Relaxed structures from a DFT study of AlMe3 adsorbed on a free monolayer of MoS2, with one top S in 16 missing

They can include metastable forms and reference structures, such as a clean host or a free molecule. Learned potentials proposed many of the starting structures, and made any amorphous part.

A slab (AlC3H9Mo16S31), relaxed in r2SCAN+rVV10 with the first atom held:
60
Lattice="12.6927 0 0 -6.3464 10.9922 0 0 0 24" pbc="T T F"
S 1.587 0.916 5.052
S 11.076 0.915 5.036
S 4.766 6.421 5.038
S 7.892 6.421 5.032
S -3.197 9.199 5.032
S 3.166 9.198 5.037
S 6.33 9.173 4.983
S 4.744 0.937 5.087
S 7.913 0.933 5.082
S -0.014 3.675 5.061
S 3.168 3.671 5.082
S 6.328 3.677 5.085
S 9.493 3.675 5.071
S -1.602 6.429 5.056
S 1.575 6.428 5.062
S -0.015 9.188 5.073
Mo -0.023 1.82 6.599
Mo 3.158 1.84 6.641
Mo 6.332 1.848 6.642
Mo 9.508 1.838 6.625
Mo -1.607 4.594 6.613
Mo 1.576 4.592 6.62
Mo 4.751 4.606 6.633
Mo 7.911 4.606 6.626
Mo -0.016 7.349 6.616
Mo -3.216 7.358 6.585
Mo 3.186 7.36 6.593
Mo 6.332 7.397 6.552
Mo -4.825 10.052 6.553
Mo -1.614 10.093 6.627
Mo 1.583 10.093 6.627
Mo 4.793 10.064 6.553
S 11.126 0.861 8.146
S 4.786 6.507 8.149
S 7.88 6.503 8.144
S -3.271 9.165 8.142
S 3.243 9.174 8.147
S 1.52 0.852 8.151
S 4.744 0.924 8.192
S 7.928 0.926 8.191
S -0.021 3.666 8.155
S 3.154 3.686 8.191
S 6.333 3.692 8.194
S 9.508 3.683 8.179
S -1.623 6.439 8.153
S 1.589 6.44 8.158
S -0.016 9.171 8.181
H 6.911 9.036 9.882
H 5.467 9.906 10.397
C 6.524 9.741 10.623
Al 1.214 0.417 10.782
H -0.702 2.207 10.818
H -2.677 10.471 10.806
H 3.668 1.228 11.06
H 0.864 2.975 11.102
C 3.117 0.305 11.26
C 0.279 2.069 11.281
H 6.566 9.222 11.589
H 3.161 0.148 12.346
H 0.105 2.023 12.364

A slab (AlC3H9Mo16S31), relaxed in r2SCAN+rVV10 with the first atom held:
60
Lattice="12.6927 0 0 -6.3464 10.9922 0 0 0 24" pbc="T T F"
S 1.587 0.916 5.052
S 3.168 9.202 5.05
S 6.331 9.179 5.002
S 4.75 0.937 5.097
S 7.92 0.937 5.101
S 11.076 0.917 5.056
S -0.016 3.679 5.079
S 3.17 3.676 5.089
S 6.338 3.679 5.103
S 9.493 3.677 5.099
S -1.605 6.431 5.078
S 1.575 6.429 5.073
S 4.771 6.426 5.051
S 7.897 6.424 5.071
S -3.194 9.198 5.052
S -0.011 9.189 5.087
Mo -0.014 1.817 6.61
Mo 3.155 1.838 6.643
Mo -1.605 4.596 6.637
Mo 1.578 4.595 6.632
Mo 4.754 4.607 6.644
Mo -3.207 7.366 6.617
Mo -0.012 7.351 6.63
Mo 3.186 7.361 6.603
Mo 6.324 7.409 6.573
Mo -4.821 10.066 6.569
Mo -1.61 10.096 6.64
Mo 1.586 10.094 6.643
Mo 4.793 10.066 6.571
Mo 6.333 1.848 6.657
Mo 9.512 1.839 6.651
Mo 7.913 4.601 6.659
S 1.529 0.861 8.163
S 4.736 0.927 8.206
S 7.928 0.925 8.21
S 11.141 0.858 8.167
S -0.012 3.66 8.175
S 3.156 3.683 8.197
S 6.326 3.684 8.208
S 9.514 3.682 8.209
S -1.609 6.441 8.173
S 1.593 6.442 8.171
S 4.778 6.504 8.16
S 7.877 6.513 8.169
S -3.264 9.184 8.161
S -0.013 9.173 8.195
S 3.243 9.172 8.162
H 5.731 8.611 10.089
H -5.44 9.499 10.21
C 6.668 8.685 10.647
H 5.657 5.272 10.831
Al 7.648 6.984 10.801
H -2.557 7.818 10.822
H 7.196 4.438 11.069
H -2.628 6.078 11.117
C 6.649 5.361 11.279
C -3.143 7.025 11.293
H 6.398 9.007 11.661
H 6.498 5.388 12.366
H -3.096 7.206 12.375
